Relaxed surfaces of RuAl (Pm-3m)

Miller indices refer to the conventional cell with roughly a = 3.0 Å. A slab's termination, or an adsorbate's site, needn't be the most stable one. Unless it was free, the lattice is the bulk crystal's, which may come from another functional.

A (110) slab with C added as an adsorbate (Al16CRu16), relaxed in RPBE with the first 16 atoms held:
33
Lattice="6.0424 4.2726 0 -6.0424 4.2726 0 0 0 20.8289" pbc="T T F"
Ru 0 0 5.98
Al -1.511 2.136 5.986
Al 1.511 2.136 5.986
Ru -3.021 4.273 5.98
Ru 0 4.273 5.98
Ru 3.021 4.273 5.98
Al -1.511 6.409 5.986
Al 1.511 6.409 5.986
Ru -3.021 2.136 8.115
Ru 0 2.136 8.115
Ru 3.021 2.136 8.115
Al -4.532 4.273 8.099
Al -1.511 4.273 8.099
Al 1.511 4.273 8.099
Al 4.532 4.273 8.099
Ru 0 6.409 8.115
Ru 0.007 0.022 10.234
Al -1.556 2.137 10.196
Al 1.511 2.138 10.218
Ru -3.028 4.295 10.234
Ru 0.006 4.252 10.234
Ru 3.014 4.252 10.234
Al -1.466 6.41 10.196
Al 1.511 6.409 10.255
Ru -2.984 2.139 12.362
Ru 0.006 2.138 12.407
Ru 3.014 2.138 12.407
Al -4.532 4.213 12.365
Al -1.51 4.275 12.365
Al 1.51 4.336 12.366
Al 4.531 4.275 12.365
Ru -0.037 6.412 12.362
C 1.51 2.139 13.497

A (110) slab with O added as an adsorbate (Al16ORu16), relaxed in RPBE with the first 16 atoms held:
33
Lattice="6.0424 4.2726 0 -6.0424 4.2726 0 0 0 20.8289" pbc="T T F"
Ru 0 0 5.98
Al -1.511 2.136 5.986
Al 1.511 2.136 5.986
Ru -3.021 4.273 5.98
Ru 0 4.273 5.98
Ru 3.021 4.273 5.98
Al -1.511 6.409 5.986
Al 1.511 6.409 5.986
Ru -3.021 2.136 8.115
Ru 0 2.136 8.115
Ru 3.021 2.136 8.115
Al -4.532 4.273 8.099
Al -1.511 4.273 8.099
Al 1.511 4.273 8.099
Al 4.532 4.273 8.099
Ru 0 6.409 8.115
Ru 0.013 0.009 10.241
Al -1.518 2.126 10.212
Al 1.511 2.128 10.222
Ru -3.034 4.281 10.241
Ru 0.007 4.252 10.214
Ru 3.014 4.252 10.214
Al -1.503 6.399 10.212
Al 1.511 6.41 10.249
Ru -2.933 2.102 12.344
Al -1.497 4.242 12.327
Al 4.518 4.242 12.327
Al 1.511 4.367 12.321
Ru -0.089 6.374 12.344
Ru 0.023 2.153 12.393
Ru 2.998 2.153 12.393
Al -4.532 4.065 12.401
O 1.511 1.28 13.474
